Relaxed point defects in Na2PSe2S (C2/m)

Each is one defect in a periodic cell, named by the atoms that it adds and removes. Nearby atoms may have rearranged, and its site needn't be the most stable one. Unless it was free, the lattice is the bulk crystal's, which may come from another functional.

One P vacancy (Na16P7S8Se16, charge +1), loosely relaxed in r2SCAN+rVV10:
47
Lattice="-5.7201 -5.8673 7.4272 -5.7201 5.8673 7.4272 -7.8749 -5.8673 -7.2117" pbc="T T T"
Na -5.618 -3.669 -3.761
Se -8.09 -6.131 -1.977
Se -7.806 -3.809 -1.954
Se -4.474 -1.803 -1.679
Se -11.315 -1.706 -1.56
S -11.639 -5.96 -1.524
Na -10.072 -3.943 0.025
Na -6.812 -1.873 0.086
Na -10.212 -7.712 0.217
Na -13.566 -1.848 0.241
P -3.356 -0.058 1.213
P -13.604 -5.859 1.3
P -10.125 0.029 1.289
Se -5.749 -4.137 1.618
S -8.645 -6.012 1.835
Se -2.278 -1.867 1.8
S -5.289 -0.093 1.824
Se -12.608 -7.691 1.893
Se -12.485 -4.073 1.887
Se -9.086 -1.801 1.892
S -12.054 0.063 1.92
Na -7.928 -3.958 3.732
Na -4.575 -2.123 3.707
Na -11.362 -2.027 3.692
Na -14.894 -7.773 3.836
Na -14.74 -4.014 3.849
Na -4.448 1.813 3.786
Se -6.846 -1.791 5.647
S -7.165 -5.884 5.727
Se -6.717 1.828 5.665
S -13.924 -5.89 5.831
Se -10.142 -4.039 5.789
Se -16.822 -3.949 5.877
P -5.717 -0.02 6.244
P -9.089 -5.884 6.353
P -15.859 -5.84 6.443
S -12.174 -0.994 6.757
Na -5.684 -3.98 7.34
Na -9.014 1.946 7.466
Na -9.005 -2.014 7.609
Na -12.35 -3.997 7.723
P -12.415 -0.215 8.765
S -7.678 0.039 9.095
Se -7.951 -4.166 9.258
Se -14.77 -4.018 9.299
Se -11.203 -1.796 9.636
Na -13.636 -2.053 11.292

One P vacancy (Na16P7S8Se16, charge -1), loosely relaxed in r2SCAN+rVV10:
47
Lattice="-5.7201 -5.8673 7.4272 -5.7201 5.8673 7.4272 -7.8749 -5.8673 -7.2117" pbc="T T T"
Na -5.556 -4.16 -3.515
Se -7.937 -4.15 -1.822
Se -4.49 -1.806 -1.697
Se -11.248 -1.696 -1.628
S -11.733 -5.877 -1.527
Na -10.149 -3.994 0.125
Na -6.692 -2.16 0.134
Na -13.572 -9.854 0.246
Na -10.115 -7.607 0.336
P -6.841 -5.795 1.147
P -10.126 0 1.248
P -3.419 -0.038 1.226
P -13.646 -5.892 1.371
Se -9.011 -1.811 1.77
Se -2.322 -1.846 1.767
S -12.067 -0.064 1.824
S -5.357 -0.069 1.807
Se -12.618 -4.026 1.899
Se -12.536 -7.66 1.99
S -8.813 -5.744 1.953
Se -5.662 -4.086 2.115
Na -11.151 -2.175 3.582
Na -4.695 2.012 3.697
Na -7.908 -3.924 3.819
Na -4.662 -2.02 3.769
Na -14.735 -7.911 3.913
Na -14.818 -3.927 3.853
Se -13 -0.553 5.448
S -10.78 -0.429 5.631
Se -6.896 1.761 5.717
S -7.183 -5.874 5.787
S -13.905 -5.848 5.802
Se -10.144 -4.022 5.807
Se -6.894 -1.834 5.804
Se -16.818 -3.897 5.942
P -5.795 -0.024 6.311
P -9.123 -5.884 6.375
P -15.834 -5.806 6.418
Na -5.741 3.966 7.349
Na -9.291 1.797 7.535
Na -12.444 -4.037 7.635
Na -9.313 -1.891 7.664
S -7.7 -0.034 9.212
Se -14.796 -4.061 9.326
Se -8.07 -4.109 9.253
Se -11.62 -1.876 9.392
Na -13.764 -1.817 11.192

One P vacancy (Na16P7S8Se16, charge -3), relaxed in r2SCAN+rVV10:
47
Lattice="-5.7201 -5.8673 7.4272 -5.7201 5.8673 7.4272 -7.8749 -5.8673 -7.2117" pbc="T T T"
Na -5.652 -4.169 -3.244
Se -4.349 -1.809 -1.715
S -11.719 -5.87 -1.634
Se -11.296 -1.801 -1.592
Se -7.796 -4.108 -1.421
Na -10.167 -7.721 0.064
Na -10.175 -4.014 0.056
Na -6.802 -1.96 0.112
Na -13.593 -1.922 0.223
P -3.354 0.003 1.172
P -10.298 0.005 1.337
P -13.574 -5.868 1.377
S -8.677 -5.862 1.384
Se -5.805 -4.111 1.64
S -5.309 0.003 1.71
Se -2.3 -1.801 1.81
Se -12.484 -7.683 1.942
Se -12.481 -4.056 1.947
Se -9.255 -1.806 1.935
S -12.244 0.007 1.917
Na -7.946 -4.166 3.461
Na -4.765 -2.16 3.51
Na -4.764 2.165 3.51
Na -14.549 -8.025 4.134
Na -14.551 -3.706 4.132
Na -11.373 -1.692 4.184
S -7.072 -5.869 5.726
Se -10.063 -4.057 5.71
Se -6.836 -1.806 5.697
Se -6.831 1.819 5.701
Se -17.015 -4.061 5.835
S -14.005 -5.865 5.935
Se -13.517 -1.756 6.001
P -9.018 -5.868 6.306
S -10.626 0.004 6.253
P -5.741 0.004 6.267
P -15.96 -5.865 6.471
Na -5.723 -3.94 7.418
Na -12.515 -3.903 7.532
P -12.51 0.001 7.53
Na -9.144 -1.848 7.586
Na -9.144 1.856 7.586
Se -11.522 -1.754 9.068
Se -8.02 -4.059 9.234
S -7.595 0.003 9.279
Se -14.966 -4.057 9.363
Na -13.669 -1.689 10.888

One P vacancy (Na16P7S8Se16, charge -5), loosely relaxed in r2SCAN+rVV10:
47
Lattice="-5.7201 -5.8673 7.4272 -5.7201 5.8673 7.4272 -7.8749 -5.8673 -7.2117" pbc="T T T"
Na -5.669 -4.264 -3.163
Se -7.971 -3.92 -1.78
Se -4.406 -1.844 -1.689
S -11.634 -5.867 -1.628
Se -11.404 -1.773 -1.53
Na -10.037 -7.694 -0.006
Na -10.04 -4.036 0
Na -6.878 -2.125 0.016
Na -13.596 -9.835 0.312
Na -13.596 -1.898 0.321
P -6.868 -5.867 0.815
P -3.43 0.004 1.163
P -13.499 -5.866 1.342
P -10.29 0.004 1.346
S -5.372 0.003 1.726
S -8.801 -5.868 1.789
Se -2.357 -1.796 1.791
Se -12.418 -7.665 1.923
Se -12.418 -4.069 1.927
Se -5.795 -4.03 1.925
Se -9.243 -1.822 1.894
S -12.226 0.005 1.95
Na -7.993 -4.002 3.685
Na -4.617 -2.06 3.651
Na -4.608 2.062 3.652
Na -14.624 -7.853 4.041
Na -14.62 -3.873 4.044
Na -11.379 -1.598 4.261
Se -10.136 -4.029 5.738
Se -13.674 -1.948 5.653
Se -6.686 -1.863 5.725
S -9.91 0.005 5.725
Se -6.681 1.87 5.727
S -7.133 -5.869 5.787
Se -17.119 -4.089 5.896
S -14.062 -5.868 5.969
P -9.102 -5.867 6.319
P -5.671 0.002 6.259
P -16.003 -5.866 6.496
Na -12.604 -3.75 7.45
Na -9.244 -1.782 7.521
Na -9.248 1.786 7.521
Se -8.076 -4.063 9.214
S -7.544 0.004 9.226
Se -14.961 -4.039 9.323
Se -11.511 -1.834 9.35
Na -13.709 -1.871 11.111

One P vacancy (Na16P7S8Se16, charge -2, atomic moments summing to 0.6 μB), relaxed in r2SCAN+rVV10:
47
Lattice="-5.7201 -5.8673 7.4272 -5.7201 5.8673 7.4272 -7.8749 -5.8673 -7.2117" pbc="T T T"
Se -7.911 -4.106 -1.812
Se -4.533 -1.773 -1.745
Se -11.326 -1.527 -1.7
S -11.77 -5.898 -1.558
Na -10.099 -3.946 -0.038
Na -6.775 -2.135 0.035
Na -13.561 -9.845 0.208
Na -10.076 -7.553 0.342
P -6.837 -5.789 1.105
P -3.43 -0.067 1.208
P -10.16 0.032 1.241
P -13.632 -5.875 1.368
Se -2.435 -1.944 1.725
Se -9.068 -1.799 1.729
S -5.38 -0.016 1.748
Se -12.517 -4.04 1.807
S -12.103 -0.044 1.817
S -8.807 -5.697 1.918
Se -12.542 -7.656 1.976
Se -5.7 -4.026 2.041
Na -11.185 -2.252 3.562
Na -4.722 -2.002 3.73
Na -4.676 1.982 3.683
Na -7.89 -3.933 3.814
Na -14.649 -7.893 4.032
Na -14.55 -3.673 3.958
Na -11.335 1.452 4.074
Se -12.953 -1.17 5.585
S -10.756 -0.727 5.722
Se -6.906 1.771 5.71
S -7.166 -5.922 5.782
S -13.904 -5.763 5.839
Se -10.054 -3.972 5.846
Se -6.959 -1.822 5.824
Se -16.768 -3.766 5.937
P -5.823 -0.027 6.309
P -9.116 -5.891 6.364
P -15.845 -5.709 6.404
Na -9.376 1.72 7.446
Na -5.768 3.965 7.384
Na -12.482 -3.78 7.54
Na -9.252 -1.939 7.831
Se -7.999 -4.215 9.32
S -7.654 0.065 9.278
Se -14.828 -4.056 9.376
Se -11.601 -1.827 9.5
Na -13.828 -1.795 11.165

One P vacancy (Na16P7S8Se16, charge -4, atomic moments summing to 0.6 μB), loosely relaxed in r2SCAN+rVV10:
47
Lattice="-5.7201 -5.8673 7.4272 -5.7201 5.8673 7.4272 -7.8749 -5.8673 -7.2117" pbc="T T T"
Na -5.634 -4.24 -3.233
Se -8.085 -4.328 -1.867
Se -4.401 -1.884 -1.689
S -11.654 -5.867 -1.569
Se -11.311 -1.796 -1.553
Na -6.88 -2.274 -0.068
Na -10.085 -7.658 0.082
Na -10.09 -4.081 0.088
Na -13.575 -9.839 0.302
Na -13.572 -1.888 0.301
P -6.847 -5.865 0.959
P -3.47 0.004 1.158
P -10.202 0.002 1.287
P -13.527 -5.867 1.405
S -5.41 0.004 1.711
Se -9.149 -1.824 1.839
Se -2.388 -1.798 1.754
S -8.79 -5.87 1.89
S -12.138 0.003 1.904
Se -12.439 -7.673 1.982
Se -12.444 -4.058 1.982
Se -5.784 -4.027 1.962
Na -7.985 -3.958 3.73
Na -4.643 -2.002 3.665
Na -4.643 2.012 3.668
Na -14.659 -8.015 4.016
Na -14.657 -3.717 4.018
Na -11.343 -1.621 4.197
Se -13.792 -1.543 5.564
Se -10.128 -3.992 5.733
S -9.973 0.012 5.726
S -7.171 -5.867 5.781
Se -6.705 -1.858 5.775
Se -6.702 1.862 5.778
S -13.993 -5.868 5.861
Se -17.032 -4.071 5.872
P -9.138 -5.869 6.317
P -5.692 0.001 6.316
P -15.934 -5.866 6.441
Na -12.596 -3.6 7.363
Na -9.23 -1.748 7.527
Na -9.222 1.757 7.543
Se -8.114 -4.057 9.176
Se -14.87 -4.039 9.265
S -7.565 0.001 9.283
Se -11.5 -1.833 9.387
Na -13.702 -1.915 11.16

One Se vacancy (Na16P8S8Se15, charge +2), relaxed in r2SCAN+rVV10:
47
Lattice="-5.7201 -5.8673 7.4272 -5.7201 5.8673 7.4272 -7.8749 -5.8673 -7.2117" pbc="T T T"
Na -5.427 -3.952 -3.5
Se -7.76 -4.021 -1.675
Se -4.535 -1.777 -1.668
S -11.6 -5.975 -1.574
Se -11.344 -1.765 -1.533
Na -10.01 -7.835 0.119
Na -10.108 -3.932 0.064
Na -6.828 -1.844 0.154
Na -13.478 -1.717 0.404
P -14.019 -5.149 0.903
P -6.872 -5.885 1.232
P -3.368 -0.003 1.191
P -10.173 0.025 1.325
S -8.838 -5.877 1.761
Se -2.313 -1.841 1.754
S -5.286 0.021 1.843
Se -5.876 -4.063 1.891
Se -9.163 -1.821 1.895
Se -12.426 -4.261 1.987
S -12.095 0.137 1.972
Na -4.545 -2.108 3.649
Na -8.071 -3.998 3.745
Na -4.442 2.013 3.695
Na -11.306 -1.86 3.859
Na -14.872 -7.854 3.974
Na -14.727 -3.869 3.97
S -7.179 -5.944 5.71
Se -10.157 -4.055 5.74
Se -6.797 -1.935 5.718
Se -13.52 -1.793 5.734
S -14 -5.907 5.815
Se -16.962 -4.017 5.902
S -10.511 -0.013 5.866
Se -6.767 1.763 6.049
P -5.621 -0.241 6.22
P -9.107 -5.876 6.336
P -12.476 0.009 6.379
P -15.918 -5.852 6.47
Na -5.724 -4.178 7.333
Na -12.482 -4.014 7.477
Na -9.217 -1.929 7.512
Na -9.389 1.951 7.555
S -7.736 0.073 9.114
Se -7.975 -4.059 9.183
Se -14.732 -4.081 9.328
Se -11.547 -1.831 9.283
Na -13.79 -1.891 11.192

One Se vacancy (Na16P8S8Se15, charge -2), loosely relaxed in r2SCAN+rVV10:
47
Lattice="-5.7201 -5.8673 7.4272 -5.7201 5.8673 7.4272 -7.8749 -5.8673 -7.2117" pbc="T T T"
Na -5.518 -4.027 -3.535
Se -8.012 -3.582 -2.565
Se -4.577 -1.681 -1.823
Se -11.447 -1.595 -1.557
S -11.656 -5.988 -1.498
P -6.881 -5.721 -0.947
Na -9.949 -3.959 -0.262
Na -6.954 -2.117 -0.246
Na -10.08 -7.689 0.222
Na -13.663 -9.901 0.317
Na -13.586 -1.992 0.372
P -3.434 -0.049 1.191
P -10.184 -0.005 1.307
P -13.515 -6.003 1.413
Se -2.505 -1.987 1.665
S -5.389 -0.058 1.745
Se -5.705 -4.137 1.833
Se -9.113 -1.852 1.796
S -8.659 -5.928 1.913
Se -12.328 -4.176 1.921
S -12.101 -0.015 1.94
Se -2.2 1.558 2.058
Na -4.671 -2.052 3.712
Na -15.134 -7.431 3.795
Na -7.905 -3.936 3.78
Na -4.487 1.804 3.795
Na -14.689 -3.705 3.876
Na -11.361 -2.005 3.9
Se -6.698 1.812 5.686
S -7.166 -5.903 5.81
S -14.063 -5.704 5.849
Se -6.831 -1.833 5.815
Se -10.073 -3.935 5.853
Se -13.548 -1.812 5.858
S -10.605 -0.071 5.862
Se -17.032 -3.882 6.009
P -9.125 -5.848 6.352
P -5.708 -0.021 6.385
P -15.974 -5.746 6.479
Na -9.21 1.875 7.272
Na -12.463 -3.921 7.587
Na -9.132 -1.817 7.713
P -12.407 -0.197 8.716
S -7.647 0.238 9.075
Se -14.82 -4.068 9.369
Se -11.377 -1.98 9.599
Na -13.66 -1.985 11.313

One Se vacancy (Na16P8S8Se15, charge +1, atomic moments summing to 0.6 μB), relaxed in r2SCAN+rVV10:
47
Lattice="-5.7201 -5.8673 7.4272 -5.7201 5.8673 7.4272 -7.8749 -5.8673 -7.2117" pbc="T T T"
Na -5.529 -4.018 -3.532
Se -4.533 -1.759 -1.722
Se -7.778 -4.01 -1.645
S -11.623 -5.768 -1.48
Se -11.327 -1.811 -1.514
Na -10.158 -7.678 0.13
Na -10.133 -3.922 0.198
Na -6.775 -1.885 0.173
P -6.785 -5.862 1.222
P -13.852 -5.094 1.177
P -3.391 0.004 1.161
P -10.233 0.015 1.325
Se -2.37 -1.844 1.75
S -8.729 -5.811 1.816
Se -5.689 -4.083 1.842
S -5.316 0.039 1.788
Se -9.124 -1.76 1.932
S -12.172 -0.021 1.929
Se -12.13 -4.952 2.452
Na -4.544 2.024 3.688
Na -7.903 -3.848 3.799
Na -11.414 -2.062 3.771
Na -4.544 -1.912 3.76
Na -14.871 -7.821 3.954
Na -14.748 -3.93 4
Se -6.867 1.773 5.486
S -7.188 -5.899 5.677
Se -10.144 -4.014 5.738
Se -13.616 -1.769 5.758
S -10.551 -0.081 5.765
S -14.012 -5.923 5.866
Se -16.989 -4.039 5.899
Se -6.662 -1.83 5.892
P -9.121 -5.857 6.299
P -5.698 0.082 6.265
P -12.488 0.001 6.364
P -15.944 -5.872 6.483
Na -5.725 -4.194 7.376
Na -9.19 1.889 7.383
Na -5.822 3.958 7.351
Na -12.549 -3.976 7.477
Na -9.139 -1.873 7.492
Se -8.01 -4.057 9.185
Se -11.496 -1.843 9.224
S -7.69 0.054 9.176
Se -14.917 -3.999 9.285
Na -13.726 -1.924 11.153

One S vacancy (Na16P8S7Se16, charge +2), relaxed in r2SCAN+rVV10:
47
Lattice="-5.7201 -5.8673 7.4272 -5.7201 5.8673 7.4272 -7.8749 -5.8673 -7.2117" pbc="T T T"
Na -5.687 -3.676 -3.404
Se -7.964 -4.059 -1.655
Se -4.322 -1.818 -1.704
S -11.68 -5.878 -1.546
Se -11.232 -1.803 -1.416
Na -6.694 -1.914 -0.061
Na -10.221 -7.663 0.174
Na -10.224 -4.079 0.159
P -6.894 -5.867 1.195
P -9.607 0.001 1.202
P -3.44 -0.003 1.212
P -13.625 -5.869 1.346
S -5.404 -0.001 1.729
Se -5.816 -4.051 1.775
Se -2.393 -1.816 1.817
Se -12.543 -7.678 1.947
S -8.801 -5.864 1.88
Se -12.538 -4.06 1.945
Se -9.059 -1.87 1.989
Na -4.623 -1.944 3.728
Na -4.615 1.929 3.73
Na -14.826 -3.85 3.85
Na -14.826 -7.885 3.85
Na -7.784 -4.024 3.887
Na -11.406 -2.202 4.027
S -13.925 -5.866 5.72
Se -10.04 -4.05 5.728
Se -6.845 -1.78 5.668
S -10.674 -0.007 5.71
Se -6.837 1.783 5.669
Se -13.686 -1.812 5.777
S -7.063 -5.869 5.858
Se -16.946 -4.061 6.019
P -12.605 -0.002 6.339
P -5.737 -0.001 6.27
P -15.836 -5.868 6.393
P -9.028 -5.869 6.374
Na -12.412 -3.946 7.375
Na -5.863 -3.845 7.399
Na -5.859 3.846 7.408
Na -9.134 -1.855 7.491
Na -9.137 1.845 7.485
Se -8.106 -4.063 9.248
Se -11.53 -1.809 9.211
S -7.679 0.001 9.178
Se -14.775 -4.003 9.427
Na -13.504 -1.839 11.316

One S vacancy (Na16P8S7Se16, charge -2), loosely relaxed in r2SCAN+rVV10:
47
Lattice="-5.7201 -5.8673 7.4272 -5.7201 5.8673 7.4272 -7.8749 -5.8673 -7.2117" pbc="T T T"
Na -5.718 -3.6 -3.585
S -11.762 -6.056 -1.571
Se -8.005 -4.088 -1.591
Se -4.366 -1.914 -1.598
Se -11.234 -1.886 -1.506
Na -6.79 -1.89 0.037
Na -10.267 -7.772 0.089
Na -13.538 -2.169 0.302
Na -10.36 -4.027 0.405
P -6.757 -5.912 1.211
P -3.362 0.016 1.196
P -13.45 -5.568 1.321
P -10.377 -0.053 1.383
S -8.692 -6.04 1.826
Se -5.769 -4.066 1.799
Se -2.25 -1.75 1.842
S -5.303 -0.018 1.779
Se -8.985 -1.707 1.873
Se -12.534 -7.57 1.959
Se -12.406 -3.794 2.531
Na -8.097 -4.094 3.697
Na -4.557 -2.042 3.681
Na -14.781 -7.65 3.834
Na -4.498 1.829 3.842
Na -14.798 -3.888 3.995
Na -10.97 -1.895 3.974
Se -7.03 -1.915 5.048
Se -6.783 1.729 5.646
S -10.595 0.197 5.741
S -7.143 -5.918 5.76
Se -10.267 -4.201 5.759
Se -13.456 -1.828 5.778
S -14 -5.841 5.911
Se -17.041 -4.125 5.872
P -5.895 -0.28 6.27
P -9.075 -5.913 6.357
P -12.526 0.038 6.371
P -15.934 -5.903 6.56
Na -5.896 -3.604 7.144
Na -8.952 -1.77 7.311
Na -12.58 -4 7.64
Na -9.003 1.887 7.55
Se -8.03 -4 9.159
Se -11.304 -1.804 9.184
S -7.579 0.165 9.189
Se -15.028 -4.011 9.306
Na -13.579 -2.178 11.223

One S vacancy (Na16P8S7Se16, charge +1, atomic moments summing to 0.6 μB), relaxed in r2SCAN+rVV10:
47
Lattice="-5.7201 -5.8673 7.4272 -5.7201 5.8673 7.4272 -7.8749 -5.8673 -7.2117" pbc="T T T"
Na -5.58 -3.735 -3.469
Se -7.885 -4.058 -1.668
Se -4.384 -1.809 -1.668
S -11.655 -5.874 -1.534
Se -11.263 -1.807 -1.472
Na -6.772 -1.887 0.038
Na -10.193 -7.719 0.173
Na -10.19 -4.022 0.158
P -6.836 -5.867 1.204
P -3.397 -0.003 1.211
P -13.626 -5.868 1.34
P -10.07 -0.003 1.325
S -8.759 -5.865 1.844
Se -5.761 -4.055 1.79
Se -2.335 -1.815 1.804
S -5.348 0 1.773
Se -12.548 -7.674 1.945
Se -12.544 -4.063 1.941
Se -9.138 -1.856 1.952
Na -4.564 -1.969 3.741
Na -4.56 1.961 3.741
Na -7.882 -3.958 3.815
Na -14.819 -7.826 3.893
Na -14.817 -3.904 3.894
Na -11.304 -2.148 3.964
Se -6.817 -1.783 5.654
S -10.605 -0.007 5.726
Se -6.807 1.788 5.654
S -13.965 -5.868 5.809
S -7.104 -5.869 5.787
Se -10.098 -4.057 5.768
Se -13.609 -1.813 5.766
Se -16.979 -4.057 5.961
P -12.54 -0.002 6.347
P -5.718 -0.001 6.266
P -9.05 -5.87 6.366
P -15.881 -5.868 6.479
Na -5.827 -3.868 7.366
Na -5.824 3.876 7.373
Na -12.492 -3.982 7.466
Na -9.113 -1.87 7.488
Na -9.114 1.865 7.466
Se -8.047 -4.065 9.238
Se -11.483 -1.811 9.223
S -7.687 0.005 9.155
Se -14.853 -4.02 9.382
Na -13.603 -1.911 11.242

One interstitial P atom (Na16P9S8Se16, charge +1), loosely relaxed in r2SCAN+rVV10:
49
Lattice="-5.7201 -5.8673 7.4272 -5.7201 5.8673 7.4272 -7.8749 -5.8673 -7.2117" pbc="T T T"
Na -5.664 -3.902 -3.601
Se -7.9 -4.02 -1.693
Se -4.695 -1.759 -1.715
S -11.655 -6.014 -1.553
Se -11.5 -1.721 -1.495
Na -10.298 -4.048 -0.012
Na -6.918 -1.87 0.182
Na -10.255 -7.779 0.297
P -3.445 -0.073 1.137
P -6.971 -5.723 1.212
P -13.602 -5.877 1.281
P -10.288 -0.012 1.3
Se -2.535 -1.972 1.72
S -8.895 -5.747 1.832
Se -5.78 -4.024 1.792
Se -9.353 -1.917 1.803
S -5.377 0.048 1.755
Se -12.69 -7.772 1.869
Se -12.478 -4.122 1.91
S -12.223 0.1 1.878
Na -4.693 -1.98 3.693
Na -4.385 1.738 3.709
Na -14.867 -7.861 3.818
Na -8.015 -3.859 3.793
Na -11.499 -1.95 3.844
Na -14.709 -3.894 3.865
S -7.29 -5.986 5.647
Se -6.914 -1.713 5.586
Se -6.64 1.901 5.621
S -14.078 -5.976 5.802
Se -16.926 -3.959 5.827
Se -10.195 -4.009 5.766
S -10.669 -0.061 5.822
Se -13.694 -1.809 5.891
P -5.727 0.009 6.216
P -9.212 -5.897 6.292
P -15.987 -5.809 6.45
P -12.615 0.026 6.378
Na -5.785 -3.997 7.187
Na -9.159 1.868 7.262
Na -12.586 -4.147 7.408
Na -9.044 -1.972 7.489
Na -5.861 3.994 7.575
Se -7.918 -4.253 9.143
S -7.671 0.108 9.068
P -11.802 -1.817 9.208
Se -14.806 -4.174 9.359
Se -10.108 -1.302 10.334
Na -14.01 -1.997 11.231

One interstitial P atom (Na16P9S8Se16, charge +3), relaxed in r2SCAN+rVV10:
49
Lattice="-5.7201 -5.8673 7.4272 -5.7201 5.8673 7.4272 -7.8749 -5.8673 -7.2117" pbc="T T T"
Na -5.619 -4.142 -3.58
Se -4.676 -1.688 -2.027
Se -7.795 -4.047 -1.643
Se -11.329 -1.806 -1.552
S -11.563 -5.873 -1.437
Na -10.128 -7.822 0.116
Na -10.12 -3.922 0.1
Na -6.913 -1.9 0.148
Na -13.568 -9.964 0.217
Na -13.572 -1.777 0.24
P -3.511 -0.001 1.089
P -6.744 -5.87 1.282
P -10.239 -0.003 1.285
P -13.568 -5.868 1.457
Se -2.449 -1.83 1.587
S -5.425 0.003 1.698
Se -5.698 -4.049 1.832
S -8.769 -5.874 1.852
Se -9.2 -1.817 1.919
S -12.189 0.004 1.875
Se -12.35 -7.576 2.264
Se -12.344 -4.16 2.252
P -10.899 -5.869 3.517
Na -7.834 -3.74 3.738
Na -4.537 1.927 3.75
Na -4.539 -1.932 3.754
Na -11.358 -1.727 3.848
Na -14.866 -7.92 3.998
Na -14.85 -3.828 3.997
Se -10.388 -4.177 5.396
S -7.235 -5.874 5.61
S -14.005 -5.878 5.844
Se -13.536 -1.806 5.783
S -10.541 -0.007 5.842
Se -17.033 -4.063 5.872
Se -6.679 -1.823 5.883
Se -6.672 1.825 5.886
P -9.132 -5.868 6.225
P -15.946 -5.872 6.437
P -12.495 0.001 6.409
P -5.603 -0.002 6.38
Na -9.149 -1.794 7.453
Na -9.144 1.783 7.451
Na -12.626 -3.965 7.554
Se -8.159 -4.043 9.011
Se -14.902 -4.067 9.343
Se -11.422 -1.828 9.255
S -7.588 0 9.281
Na -13.555 -2.137 11.167

One interstitial P atom (Na16P9S8Se16, charge -1), loosely relaxed in r2SCAN+rVV10:
49
Lattice="-5.7201 -5.8673 7.4272 -5.7201 5.8673 7.4272 -7.8749 -5.8673 -7.2117" pbc="T T T"
Na -5.594 -3.796 -3.639
Se -7.944 -3.904 -1.85
Se -4.518 -1.766 -1.808
S -11.705 -6.01 -1.524
Se -11.307 -1.835 -1.279
P -6.966 -5.753 -1.206
Na -6.875 -1.899 0.03
Na -10.182 -4.007 0.096
Na -10.232 -7.777 0.275
Na -13.672 -1.885 0.376
P -6.983 -5.853 1.046
P -3.465 -0.09 1.136
P -13.647 -5.866 1.352
P -10.166 0.05 1.382
S -8.908 -5.736 1.747
Se -5.837 -4.074 1.653
Se -2.553 -2.003 1.691
S -5.414 -0.015 1.701
S -12.123 0.1 1.938
Se -12.732 -7.752 1.963
Se -12.477 -4.127 1.964
Se -9.148 -1.8 1.953
Na -7.929 -3.966 3.742
Na -4.749 -2.07 3.695
Na -4.545 1.726 3.72
Na -15.258 -7.786 3.783
Na -11.438 -1.968 3.818
Na -14.778 -3.896 3.884
Se -13.787 -1.69 5.623
S -7.189 -5.929 5.733
Se -10.112 -3.998 5.745
Se -6.941 -1.798 5.727
S -10.727 0.024 5.665
Se -6.74 1.825 5.719
S -14.038 -5.949 5.793
Se -16.95 -4.057 5.902
P -9.136 -5.878 6.291
P -5.768 -0.035 6.293
P -15.924 -5.888 6.546
Na -12.599 -4.058 7.296
Na -5.757 -4.013 7.332
Na -9.234 1.815 7.282
Na -9.226 -1.903 7.716
P -11.817 -1.87 8.813
S -7.714 0.112 9.118
Se -7.96 -4.289 9.213
Se -14.729 -4.046 9.346
Se -10.556 -1.412 10.608
Na -13.497 -1.925 11.145

One interstitial P atom (Na16P9S8Se16, charge -3), loosely relaxed in r2SCAN+rVV10:
49
Lattice="-5.7201 -5.8673 7.4272 -5.7201 5.8673 7.4272 -7.8749 -5.8673 -7.2117" pbc="T T T"
Na -5.69 -4.422 -3.558
Se -4.828 -2.063 -2.428
Se -10.955 -1.928 -1.594
S -11.662 -5.676 -1.525
Se -7.981 -4.23 -1.532
Na -6.633 -1.884 -0.161
Na -10.396 -7.865 0.195
Na -10.25 -4.058 0.406
P -10.04 -0.1 1.269
P -3.244 0.286 1.306
P -6.794 -5.747 1.372
P -13.487 -5.576 1.379
Se -12.814 -3.487 1.74
Se -5.608 -3.882 1.759
Se -8.826 -1.834 1.823
Se -2.148 -1.576 1.789
S -11.975 -0.304 1.787
S -5.224 0.145 1.854
Se -12.48 -8.493 2.153
S -9.804 -6.139 2.243
P -11.533 -6.779 3.302
Na -8.177 -4.112 3.639
Na -4.546 -1.82 3.709
Na -14.556 -7.595 3.839
Na -4.582 2.133 3.751
Na -14.804 -3.731 3.88
Na -11.33 -2.212 3.906
Se -6.906 1.882 5.491
S -7.182 -5.717 5.678
S -13.861 -5.712 5.807
Se -17.019 -4.192 5.835
Se -6.695 -1.723 5.761
Se -10.114 -3.961 5.885
S -10.574 -0.142 5.873
Se -13.577 -1.9 6.022
P -5.731 0.187 6.332
P -15.779 -5.895 6.434
P -9.093 -5.849 6.544
P -12.496 -0.053 6.562
Na -5.727 4.137 6.974
Na -5.825 -4.056 7.374
Na -9.045 2.01 7.439
Na -8.996 -1.812 7.612
Na -12.371 -3.913 7.68
S -7.617 0.191 9.158
Se -14.771 -4.146 9.305
Se -11.335 -1.677 9.392
Se -7.915 -3.824 9.502
Na -13.723 -1.818 11.124

One interstitial P atom (Na16P9S8Se16, charge +2, atomic moments summing to 0.5 μB), relaxed in r2SCAN+rVV10:
49
Lattice="-5.7201 -5.8673 7.4272 -5.7201 5.8673 7.4272 -7.8749 -5.8673 -7.2117" pbc="T T T"
Na -5.632 -4.089 -3.587
Se -4.593 -1.747 -1.902
Se -7.808 -4.051 -1.649
Se -11.298 -1.816 -1.55
S -11.582 -5.875 -1.465
Na -10.108 -7.775 0.145
Na -10.113 -3.961 0.128
Na -6.864 -1.911 0.139
Na -13.562 -9.935 0.221
Na -13.557 -1.802 0.235
P -3.474 -0.002 1.114
P -6.747 -5.871 1.239
P -10.22 -0.003 1.293
P -13.59 -5.87 1.42
Se -2.414 -1.834 1.624
S -5.392 0.003 1.725
S -8.691 -5.865 1.847
Se -5.677 -4.055 1.807
Se -9.179 -1.819 1.911
S -12.172 0.005 1.877
Se -12.398 -7.612 2.165
Se -12.392 -4.129 2.155
Na -7.865 -3.836 3.713
Na -4.55 -1.959 3.733
Na -4.543 1.958 3.733
P -11.33 -5.87 3.813
Na -11.368 -1.784 3.837
Na -14.836 -7.905 3.972
Na -14.826 -3.838 3.967
Se -10.306 -4.122 5.523
S -7.212 -5.874 5.656
S -14.001 -5.876 5.841
Se -13.543 -1.809 5.775
Se -6.698 -1.825 5.833
S -10.539 -0.01 5.795
Se -6.689 1.826 5.836
Se -17.005 -4.046 5.881
P -9.121 -5.869 6.258
P -5.628 -0.002 6.35
P -15.943 -5.869 6.445
P -12.487 -0.002 6.391
Na -9.146 -1.812 7.439
Na -9.149 1.807 7.426
Na -12.595 -3.963 7.548
Se -8.124 -4.044 9.056
Se -11.406 -1.827 9.231
S -7.621 0.001 9.232
Se -14.885 -4.064 9.342
Na -13.585 -2.037 11.144
